Relaxed structures: Pm-3m KZnF3(110) on R-3m LiRhO2(10-14)

3 cells of KZnF3(110) on 4 of LiRhO2(10-14), with [1-10] along [20-2-1]; the film is strained by +2.1% and +0.3% in the plane and −1.0% along its normal. The learned potential PET-MAD placed the film on the substrate, for up to three pairs of terminations. DFT then relaxed up to 6 Å on each side of the interface, with the rest of the substrate held and the rest of the film rigid, and the same atoms of each slab alone.

The interface (63 F, 21 K, 36 Li, 72 O, 36 Rh and 21 Zn atoms), relaxed in r2SCAN+rVV10:
249
Lattice="0 5.8283 0 -12.1373 0 0 0 0 51.2" pbc="T T F"
O -10.624 0.586 6.639
O -7.59 0.586 6.639
O -4.555 0.586 6.639
O -1.521 0.586 6.639
Rh -9.107 1.934 6.594
Rh -6.073 1.934 6.594
Rh -3.039 1.934 6.594
Rh -0.005 1.934 6.594
Li -9.107 4.983 6.638
Li -6.072 4.983 6.638
Li -3.038 4.983 6.638
Li -0.004 4.983 6.638
O -10.624 3.357 6.655
O -7.59 3.357 6.655
O -4.556 3.357 6.655
O -1.521 3.357 6.655
Li -10.632 0.556 8.637
Li -7.598 0.556 8.637
Li -4.563 0.556 8.637
Li -1.529 0.556 8.637
O -9.103 2.118 8.571
O -6.069 2.118 8.571
O -3.035 2.118 8.571
O 0 2.118 8.571
Rh -10.621 3.495 8.695
Rh -7.587 3.495 8.695
Rh -4.552 3.495 8.695
Rh -1.518 3.495 8.695
O -9.103 4.878 8.757
O -6.069 4.878 8.757
O -3.034 4.878 8.757
O 0 4.878 8.757
O -10.619 0.66 10.829
O -7.584 0.66 10.829
O -4.55 0.66 10.829
O -1.516 0.66 10.829
O -10.619 3.695 10.782
O -7.584 3.695 10.782
O -4.55 3.695 10.782
O -1.516 3.695 10.782
Rh -9.103 5.09 10.795
Rh -6.068 5.09 10.795
Rh -3.034 5.09 10.795
Rh 0 5.09 10.795
Li -9.116 2.197 10.861
Li -6.082 2.197 10.861
Li -3.048 2.197 10.861
Li -0.013 2.197 10.861
O -9.103 5.278 12.838
O -6.069 5.278 12.838
O -3.034 5.278 12.838
O 0 5.278 12.838
Rh -10.62 0.844 12.886
Rh -7.586 0.844 12.886
Rh -4.551 0.844 12.886
Rh -1.517 0.844 12.886
O -9.103 2.237 12.934
O -6.069 2.237 12.934
O -3.034 2.237 12.934
O 0 2.237 12.934
Li -10.62 3.758 12.886
Li -7.586 3.758 12.886
Li -4.551 3.758 12.886
Li -1.517 3.758 12.886
O -10.62 1.03 14.938
O -7.586 1.03 14.938
O -4.551 1.03 14.938
O -1.517 1.03 14.938
Rh -9.103 2.424 14.986
Rh -6.069 2.424 14.986
Rh -3.034 2.424 14.986
Rh 0 2.424 14.986
O -10.62 3.817 15.034
O -7.586 3.817 15.034
O -4.551 3.817 15.034
O -1.517 3.817 15.034
Li -9.103 5.338 14.986
Li -6.069 5.338 14.986
Li -3.034 5.338 14.986
Li 0 5.338 14.986
O -9.103 2.61 17.038
O -6.069 2.61 17.038
O -3.034 2.61 17.038
O 0 2.61 17.038
Li -10.62 1.089 17.086
Li -7.586 1.089 17.086
Li -4.551 1.089 17.086
Li -1.517 1.089 17.086
Rh -10.62 4.003 17.086
Rh -7.586 4.003 17.086
Rh -4.551 4.003 17.086
Rh -1.517 4.003 17.086
O -9.103 5.397 17.134
O -6.069 5.397 17.134
O -3.034 5.397 17.134
O 0 5.397 17.134
Li -9.103 2.636 19.112
O -10.617 4.191 19.139
O -7.588 4.191 19.139
O -4.552 4.184 19.138
O -1.515 4.184 19.138
O -4.546 1.146 19.241
O -1.521 1.146 19.24
O -10.626 1.152 19.221
O -7.579 1.152 19.221
Li -6.054 2.644 19.154
Li -3.034 2.638 19.163
Li -0.014 2.643 19.153
Rh -9.102 5.589 19.18
Rh -6.067 5.583 19.184
Rh -3.034 5.576 19.187
Rh -0.001 5.583 19.184
O -3.033 5.749 21.225
O -12.117 5.779 21.219
O -9.102 5.797 21.211
O -6.087 5.778 21.219
Rh -10.617 1.345 21.299
Rh -7.586 1.345 21.299
Rh -4.552 1.311 21.318
Rh -1.514 1.312 21.318
Li -4.528 4.191 21.331
Li -1.538 4.191 21.33
Li -10.666 4.26 21.314
Li -7.538 4.26 21.314
O -9.101 2.712 21.417
O -6.036 2.72 21.422
O -3.033 2.686 21.419
O -0.03 2.721 21.422
Li -5.981 5.603 23.217
Li -3.034 5.554 23.214
Li -0.087 5.604 23.218
Li -9.102 5.682 23.208
O -10.561 1.497 23.327
O -7.641 1.496 23.328
O -4.595 1.432 23.368
O -1.469 1.433 23.367
Rh -3.032 2.843 23.419
Rh -12.084 2.885 23.424
Rh -6.117 2.884 23.424
Rh -9.101 2.984 23.381
O -4.544 4.209 23.378
O -1.521 4.209 23.378
O -10.63 4.299 23.371
O -7.571 4.298 23.371
F -11.512 2.807 25.467
F -6.682 2.807 25.468
F -3.027 2.815 25.489
K -9.094 1.498 26.27
F -9.094 4.375 26.346
K -4.931 1.376 26.394
K -1.121 1.379 26.403
Zn -11.133 4.315 26.546
Zn -7.055 4.315 26.548
Zn -3.025 4.318 26.641
F -5.022 4.586 26.658
F -1.029 4.589 26.657
F -11.02 0.113 27.671
F -7.167 0.115 27.671
F -3.026 0.094 27.812
F -11.039 3.014 28.073
F -7.148 3.015 28.075
F -3.022 2.978 28.111
Zn -11.1 1.418 29.293
F -9.092 1.35 29.348
Zn -7.086 1.418 29.293
F -5.074 1.363 29.307
Zn -3.025 1.411 29.343
F -0.975 1.361 29.307
K -5.067 4.326 29.369
K -0.98 4.328 29.369
K -9.094 4.356 29.354
F -11.115 2.862 30.735
F -7.07 2.862 30.735
F -3.024 2.862 30.735
F -11.115 5.776 30.735
F -7.07 5.776 30.735
F -3.024 5.776 30.735
K -9.093 1.405 32.147
K -5.047 1.405 32.147
K -1.001 1.405 32.147
Zn -11.115 4.319 32.147
F -9.093 4.319 32.147
Zn -7.07 4.319 32.147
F -5.047 4.319 32.147
Zn -3.024 4.319 32.147
F -1.001 4.319 32.147
F -11.115 2.862 33.559
F -7.07 2.862 33.559
F -3.024 2.862 33.559
F -11.115 5.776 33.559
F -7.07 5.776 33.559
F -3.024 5.776 33.559
Zn -11.115 1.405 34.972
F -9.093 1.405 34.972
Zn -7.07 1.405 34.972
F -5.047 1.405 34.972
Zn -3.024 1.405 34.972
F -1.001 1.405 34.972
K -9.093 4.319 34.972
K -5.047 4.319 34.972
K -1.001 4.319 34.972
F -11.115 2.862 36.384
F -7.07 2.862 36.384
F -3.024 2.862 36.384
F -11.115 5.776 36.384
F -7.07 5.776 36.384
F -3.024 5.776 36.384
K -9.093 1.405 37.797
K -5.047 1.405 37.797
K -1.001 1.405 37.797
Zn -11.115 4.319 37.797
F -9.093 4.319 37.797
Zn -7.07 4.319 37.797
F -5.047 4.319 37.797
Zn -3.024 4.319 37.797
F -1.001 4.319 37.797
F -11.115 2.862 39.209
F -7.07 2.862 39.209
F -3.024 2.862 39.209
F -11.115 5.776 39.209
F -7.07 5.776 39.209
F -3.024 5.776 39.209
Zn -11.117 1.41 40.627
F -9.094 1.379 40.628
Zn -7.071 1.41 40.627
F -5.048 1.379 40.628
Zn -3.025 1.41 40.627
F -1.002 1.379 40.628
K -9.092 4.365 40.607
K -5.046 4.365 40.607
K -1.001 4.365 40.607
F -11.119 2.995 41.86
F -7.073 2.995 41.86
F -3.027 2.995 41.86
F -11.117 0.09 42.206
F -7.071 0.09 42.206
F -3.025 0.09 42.206
Zn -11.116 4.296 43.378
Zn -7.07 4.296 43.378
Zn -3.024 4.296 43.378
F -9.091 4.609 43.431
F -5.046 4.609 43.431
F -1 4.609 43.431
K -9.094 1.604 43.529
K -5.048 1.604 43.529
K -1.002 1.604 43.529
F -11.117 2.87 44.59
F -7.071 2.87 44.59
F -3.025 2.87 44.59

The strained slab of Pm-3m KZnF3(110) alone (63 F, 21 K and 21 Zn atoms), relaxed in r2SCAN+rVV10:
105
Lattice="0 5.8283 0 -12.1373 0 0 0 0 33.6" pbc="T T F"
F -11.112 2.865 7.192
F -7.066 2.864 7.194
F -3.022 2.866 7.193
K -9.09 1.585 8.226
K -5.044 1.585 8.226
K -0.998 1.587 8.224
Zn -11.112 4.284 8.41
Zn -7.066 4.283 8.41
Zn -3.021 4.285 8.411
F -9.088 4.579 8.36
F -5.044 4.579 8.362
F -0.998 4.578 8.361
F -11.112 0.09 9.557
F -7.067 0.089 9.558
F -3.02 0.092 9.555
F -11.11 2.982 9.925
F -7.067 2.982 9.925
F -3.02 2.984 9.925
Zn -11.111 1.394 11.146
Zn -7.066 1.393 11.146
F -5.043 1.355 11.15
Zn -3.02 1.393 11.146
F -9.089 1.353 11.151
F -0.997 1.355 11.15
K -5.044 4.345 11.184
K -0.996 4.346 11.183
K -9.088 4.351 11.181
F -11.111 2.847 12.567
F -7.066 2.847 12.567
F -3.02 2.847 12.567
F -11.111 5.761 12.567
F -7.066 5.761 12.567
F -3.02 5.761 12.567
K -9.088 1.39 13.98
K -5.043 1.39 13.98
K -0.997 1.39 13.98
Zn -11.111 4.304 13.98
F -9.088 4.304 13.98
Zn -7.066 4.304 13.98
F -5.043 4.304 13.98
Zn -3.02 4.304 13.98
F -0.997 4.304 13.98
F -11.111 2.847 15.392
F -7.066 2.847 15.392
F -3.02 2.847 15.392
F -11.111 5.761 15.392
F -7.066 5.761 15.392
F -3.02 5.761 15.392
Zn -11.111 1.39 16.805
F -9.088 1.39 16.805
Zn -7.066 1.39 16.805
F -5.043 1.39 16.805
Zn -3.02 1.39 16.805
F -0.997 1.39 16.805
K -9.088 4.304 16.805
K -5.043 4.304 16.805
K -0.997 4.304 16.805
F -11.111 2.847 18.217
F -7.066 2.847 18.217
F -3.02 2.847 18.217
F -11.111 5.761 18.217
F -7.066 5.761 18.217
F -3.02 5.761 18.217
K -9.088 1.39 19.629
K -5.043 1.39 19.629
K -0.997 1.39 19.629
Zn -11.111 4.304 19.629
F -9.088 4.304 19.629
Zn -7.066 4.304 19.629
F -5.043 4.304 19.629
Zn -3.02 4.304 19.629
F -0.997 4.304 19.629
F -11.111 2.847 21.041
F -7.066 2.847 21.041
F -3.02 2.847 21.041
F -11.111 5.761 21.041
F -7.066 5.761 21.041
F -3.02 5.761 21.041
K -9.088 4.351 22.439
K -5.042 4.351 22.439
K -0.997 4.351 22.439
Zn -11.112 1.395 22.46
F -9.09 1.364 22.46
Zn -7.067 1.395 22.46
F -5.044 1.364 22.46
Zn -3.021 1.395 22.46
F -0.998 1.364 22.46
F -11.114 2.98 23.693
F -7.069 2.98 23.693
F -3.023 2.98 23.693
F -11.113 0.075 24.038
F -7.067 0.075 24.038
F -3.021 0.075 24.038
Zn -11.112 4.281 25.211
Zn -7.066 4.281 25.211
Zn -3.02 4.281 25.211
F -9.087 4.594 25.264
F -5.041 4.594 25.264
F -0.996 4.594 25.264
K -9.089 1.589 25.362
K -5.044 1.589 25.362
K -0.998 1.589 25.362
F -11.113 2.855 26.423
F -7.067 2.855 26.423
F -3.021 2.855 26.423
